Relaxed surfaces of Ti2CdN (P-3m1)

Miller indices refer to the conventional cell with roughly a = 3.0 Å, c = 14.4 Å. A slab's termination, or an adsorbate's site, needn't be the most stable one. Unless it was free, the lattice is the bulk crystal's, which may come from another functional.

A (0001) slab with CO added as an adsorbate (CCd6N6OTi12), relaxed in RPBE with the first 18 atoms held:
26
Lattice="0 5.3471 0 -4.6307 2.6735 0 0 0 26.5604" pbc="T T F"
Cd -1.544 0.891 6.052
Cd -3.087 3.565 6.052
Cd 0 3.565 6.052
Ti -3.087 1.782 8.526
Ti 0 1.782 8.526
Ti -1.544 4.456 8.526
N 0 0 9.63
N -1.544 2.674 9.63
N -3.087 5.347 9.63
Ti -1.544 0.891 10.779
Ti -3.087 3.565 10.779
Ti 0 3.565 10.779
Ti -3.087 1.782 13.282
Ti 0 1.782 13.282
Ti -1.544 4.456 13.282
N 0 0 14.43
N -1.544 2.674 14.43
N -3.087 5.347 14.43
Ti -1.544 0.891 15.537
Ti -3.087 3.565 15.537
Ti 0 3.565 15.537
Cd -3.087 1.782 18.019
Cd 0 1.782 18.018
Cd -1.544 4.456 18.019
C 0 4.922 23.05
O 0 0.524 23.681

A (0001) slab with CO added as an adsorbate (CCd6N6OTi12), relaxed in RPBE with the first 18 atoms held:
26
Lattice="0 5.3471 0 -4.6307 2.6735 0 0 0 26.5604" pbc="T T F"
Cd -1.544 0.891 6.052
Cd -3.087 3.565 6.052
Cd 0 3.565 6.052
Ti -3.087 1.782 8.526
Ti 0 1.782 8.526
Ti -1.544 4.456 8.526
N 0 0 9.63
N -1.544 2.674 9.63
N -3.087 5.347 9.63
Ti -1.544 0.891 10.779
Ti -3.087 3.565 10.779
Ti 0 3.565 10.779
Ti -3.087 1.782 13.282
Ti 0 1.782 13.282
Ti -1.544 4.456 13.282
N 0 0 14.43
N -1.544 2.674 14.43
N -3.087 5.347 14.43
Ti -1.544 0.907 15.538
Ti -3.101 3.557 15.538
Ti -4.617 6.23 15.539
Cd -3.088 1.783 17.955
Cd -0.001 1.783 17.955
Cd -1.542 4.455 18.02
C -1.562 4.467 20.384
O -1.571 4.474 21.533
